Relaxed surfaces of Na2Cr2O7 (P-3)

Miller indices refer to the conventional cell with roughly a = 5.2 Å, c = 11.2 Å. A slab's termination, or an adsorbate's site, needn't be the most stable one. Unless it was free, the lattice is the bulk crystal's, which may come from another functional.

A (0001) slab (8 Cr, 8 Na and 28 O atoms), relaxed in r2SCAN+rVV10 with the first 24 atoms held:
44
Lattice="5.2875 0 0 -2.6437 4.5791 0 0 0 36.8639" pbc="T T F"
Na 0 3.053 12.434
Na 2.644 1.526 13.489
O -0.376 1.429 14.209
O 1.595 3.539 14.209
O -1.218 4.191 14.209
Cr 0 0 14.882
Na 0 3.053 16.066
O 3.806 0.494 16.342
O 1.168 1.036 16.342
O 2.957 3.049 16.342
Cr 2.644 1.526 16.925
O 0 3.053 18.351
O 2.644 1.526 18.513
Cr 0 3.053 19.939
O -0.313 1.53 20.522
O 1.475 3.543 20.522
O -1.162 4.085 20.522
Na 2.644 1.526 20.798
Cr 0 0 21.982
O 3.862 0.388 22.655
O 1.049 1.04 22.655
O 3.02 3.15 22.655
Na 0 3.053 23.375
Na 2.644 1.526 24.43
O 0 3.053 7.44
Cr 0 3.053 9.006
O -0.369 1.526 9.576
O 1.507 3.497 9.576
O -1.138 4.135 9.576
Na 2.644 1.526 9.907
Cr 0 0 11.034
O 3.856 0.365 11.708
O 1.032 1.057 11.708
O 3.043 3.156 11.708
O -0.4 1.423 25.155
O 1.612 3.522 25.155
O -1.212 4.214 25.155
Cr 0 0 25.83
Na 0 3.053 26.957
O 3.782 0.444 27.288
O 1.137 1.082 27.288
O 3.012 3.053 27.288
Cr 2.644 1.526 27.858
O 2.644 1.526 29.424
